Relaxed structures: Fm-3m LiCl(100) on F-43m InAs(110)

6 cells of LiCl(100) on 3 of InAs(110), with [011] along [1-1-2]; the film is strained by +3.7% and −2.2% in the plane and −0.4% along its normal. The learned potential PET-MAD placed the film on the substrate, for up to three pairs of terminations. DFT then relaxed up to 6 Å on each side of the interface, with the rest of the substrate held and the rest of the film rigid, and the same atoms of each slab alone.

The interface (33 As, 48 Cl, 33 In and 48 Li atoms), relaxed in r2SCAN+rVV10:
162
Lattice="4.3047 6.0877 0 -8.6093 6.0877 0 0 0 56" pbc="T T F"
As -2.147 1.722 6.637
As -6.452 7.81 6.637
As -2.147 7.81 6.637
In 0.003 0.433 7.369
In -4.302 6.521 7.369
In 0.003 6.521 7.369
In -2.143 3.034 8.948
In -6.447 9.122 8.948
In -2.143 9.122 8.948
As -4.296 4.554 9.071
As 0.009 4.554 9.071
As -4.296 10.642 9.071
In 0.003 0.021 11.223
As -2.148 1.553 11.164
In -4.301 6.109 11.223
In 0.003 6.109 11.223
As -6.453 7.641 11.164
As -2.148 7.641 11.164
In -2.152 3.044 13.34
In 2.152 3.044 13.34
As -4.305 4.566 13.34
As 0 4.566 13.34
In -2.152 9.132 13.34
As -4.305 10.653 13.34
In 0 0 15.492
As -2.152 1.522 15.492
In -4.305 6.088 15.492
In 0 6.088 15.492
As -6.457 7.61 15.492
As -2.152 7.61 15.492
In -2.152 3.044 17.645
In 2.152 3.044 17.645
As -4.305 4.566 17.645
As 0 4.566 17.645
In -2.152 9.132 17.645
As -4.305 10.653 17.645
In 0 0 19.797
As -2.152 1.522 19.797
In -4.305 6.088 19.797
In 0 6.088 19.797
As -6.457 7.61 19.797
As -2.152 7.61 19.797
In -2.152 3.044 21.949
In 2.152 3.044 21.949
As -4.305 4.566 21.949
As 0 4.566 21.949
In -2.152 9.132 21.949
As -4.305 10.653 21.949
In -0.003 0.018 24.072
As -2.151 1.556 24.13
In -4.306 6.093 24.078
In -0.001 6.113 24.068
As -6.454 7.628 24.106
As -2.159 7.633 24.119
As -4.324 4.53 26.22
As 0 4.557 26.207
As -4.314 10.646 26.222
In -2.153 3.04 26.343
In -6.467 9.11 26.303
In -2.178 9.1 26.335
In -0.003 0.426 27.944
In -4.321 6.495 27.927
In 0.001 6.502 27.938
As -2.153 1.716 28.63
As -6.45 7.826 28.602
As -2.163 7.773 28.622
Cl -2.293 4.53 31.538
Cl 2.7 5.453 31.531
Li -1.964 1.994 31.607
Cl -5.152 6.479 31.604
Cl -0.144 7.52 31.646
Cl -3.031 9.617 31.633
Cl 0.521 2.436 31.669
Li -2.636 7.078 31.698
Li -5.585 9.025 31.674
Li -4.839 3.949 31.774
Li 0.192 4.96 31.812
Li -7.693 6.008 31.816
Cl -1.96 1.945 34.148
Li 0.538 2.447 34.148
Li -2.314 4.489 34.096
Li 2.708 5.501 34.103
Li -5.158 6.524 34.134
Li -0.145 7.535 34.144
Li -3.046 9.556 34.128
Cl -4.812 3.984 34.181
Cl 0.2 4.991 34.192
Cl -7.696 6.005 34.197
Cl -2.665 7.027 34.164
Cl -5.545 9.046 34.156
Li -1.953 1.949 36.688
Cl 0.558 2.457 36.688
Li -4.823 3.978 36.688
Cl -2.312 4.486 36.688
Li 0.199 4.993 36.688
Cl 2.71 5.5 36.688
Li -7.692 6.008 36.688
Cl -5.181 6.515 36.688
Li -2.67 7.022 36.688
Cl -0.159 7.529 36.688
Li -5.54 9.052 36.688
Cl -3.029 9.559 36.688
Cl -1.953 1.949 39.22
Li 0.558 2.457 39.22
Cl -4.823 3.978 39.22
Li -2.312 4.486 39.22
Cl 0.199 4.993 39.22
Li 2.71 5.5 39.22
Cl -7.692 6.008 39.22
Li -5.181 6.515 39.22
Cl -2.67 7.022 39.22
Li -0.159 7.529 39.22
Cl -5.54 9.052 39.22
Li -3.029 9.559 39.22
Li -1.953 1.949 41.752
Cl 0.558 2.457 41.752
Li -4.823 3.978 41.752
Cl -2.312 4.486 41.752
Li 0.199 4.993 41.752
Cl 2.71 5.5 41.752
Li -7.692 6.008 41.752
Cl -5.181 6.515 41.752
Li -2.67 7.022 41.752
Cl -0.159 7.529 41.752
Li -5.54 9.052 41.752
Cl -3.029 9.559 41.752
Cl -1.953 1.949 44.283
Li 0.558 2.457 44.283
Cl -4.823 3.978 44.283
Li -2.312 4.486 44.283
Cl 0.199 4.993 44.283
Li 2.71 5.5 44.283
Cl -7.692 6.008 44.283
Li -5.181 6.515 44.283
Cl -2.67 7.022 44.283
Li -0.159 7.529 44.283
Cl -5.54 9.052 44.283
Li -3.029 9.559 44.283
Cl 0.557 2.456 46.787
Cl -2.313 4.485 46.787
Cl 2.709 5.499 46.787
Cl -5.183 6.514 46.787
Cl -0.16 7.529 46.787
Cl -3.03 9.558 46.787
Li -1.943 1.957 46.853
Li -4.813 3.986 46.853
Li 0.209 5.001 46.853
Li -7.683 6.016 46.853
Li -2.66 7.03 46.853
Li -5.53 9.06 46.853
Li 0.561 2.462 49.207
Li -2.309 4.492 49.207
Li 2.713 5.506 49.207
Li -5.178 6.521 49.207
Li -0.156 7.536 49.207
Li -3.026 9.565 49.207
Cl -1.951 1.95 49.379
Cl -4.82 3.98 49.379
Cl 0.202 4.994 49.379
Cl -7.69 6.009 49.379
Cl -2.668 7.024 49.379
Cl -5.538 9.053 49.379

The strained slab of Fm-3m LiCl(100) alone (48 Cl and 48 Li atoms), relaxed in r2SCAN+rVV10:
96
Lattice="4.3047 6.0877 0 -8.6093 6.0877 0 0 0 32" pbc="T T F"
Cl 0.561 2.441 7.11
Cl -2.3 4.489 7.109
Cl 2.698 5.498 7.107
Cl -5.176 6.516 7.112
Cl -0.159 7.539 7.106
Cl -3.032 9.565 7.111
Li -1.962 1.953 7.284
Li -4.825 3.998 7.29
Li 0.207 4.998 7.292
Li -7.696 6.036 7.291
Li -2.665 7.028 7.284
Li -5.534 9.072 7.289
Li 0.565 2.461 9.634
Li -2.301 4.489 9.631
Li 2.718 5.501 9.634
Li -5.175 6.517 9.618
Li -0.163 7.539 9.625
Li -3.027 9.568 9.625
Cl -1.955 1.948 9.701
Cl -4.825 3.979 9.701
Cl 0.2 4.992 9.7
Cl -7.694 6.009 9.699
Cl -2.668 7.022 9.696
Cl -5.536 9.051 9.7
Li -1.953 1.948 12.204
Cl 0.558 2.455 12.204
Li -4.823 3.977 12.204
Cl -2.312 4.485 12.204
Li 0.199 4.992 12.204
Cl 2.71 5.499 12.204
Li -7.693 6.007 12.204
Cl -5.182 6.514 12.204
Li -2.671 7.021 12.204
Cl -0.16 7.529 12.204
Li -5.54 9.05 12.204
Cl -3.029 9.558 12.204
Cl -1.953 1.948 14.735
Li 0.558 2.455 14.735
Cl -4.823 3.977 14.735
Li -2.312 4.485 14.735
Cl 0.199 4.992 14.735
Li 2.71 5.499 14.735
Cl -7.693 6.007 14.735
Li -5.182 6.514 14.735
Cl -2.671 7.021 14.735
Li -0.16 7.529 14.735
Cl -5.54 9.05 14.735
Li -3.029 9.558 14.735
Li -1.953 1.948 17.267
Cl 0.558 2.455 17.267
Li -4.823 3.977 17.267
Cl -2.312 4.485 17.267
Li 0.199 4.992 17.267
Cl 2.71 5.499 17.267
Li -7.693 6.007 17.267
Cl -5.182 6.514 17.267
Li -2.671 7.021 17.267
Cl -0.16 7.529 17.267
Li -5.54 9.05 17.267
Cl -3.029 9.558 17.267
Cl -1.953 1.948 19.799
Li 0.558 2.455 19.799
Cl -4.823 3.977 19.799
Li -2.312 4.485 19.799
Cl 0.199 4.992 19.799
Li 2.71 5.499 19.799
Cl -7.693 6.007 19.799
Li -5.182 6.514 19.799
Cl -2.671 7.021 19.799
Li -0.16 7.529 19.799
Cl -5.54 9.05 19.799
Li -3.029 9.558 19.799
Cl 0.557 2.454 22.302
Cl -2.313 4.484 22.302
Cl 2.709 5.498 22.302
Cl -5.183 6.513 22.302
Cl -0.161 7.528 22.302
Cl -3.031 9.557 22.302
Li -1.943 1.956 22.368
Li -4.813 3.986 22.368
Li 0.209 5 22.368
Li -7.683 6.015 22.368
Li -2.661 7.029 22.368
Li -5.53 9.059 22.368
Li 0.561 2.462 24.722
Li -2.309 4.491 24.722
Li 2.713 5.505 24.722
Li -5.179 6.52 24.722
Li -0.156 7.535 24.722
Li -3.026 9.564 24.722
Cl -1.951 1.949 24.894
Cl -4.821 3.979 24.894
Cl 0.201 4.993 24.894
Cl -7.69 6.008 24.894
Cl -2.668 7.022 24.894
Cl -5.538 9.052 24.894
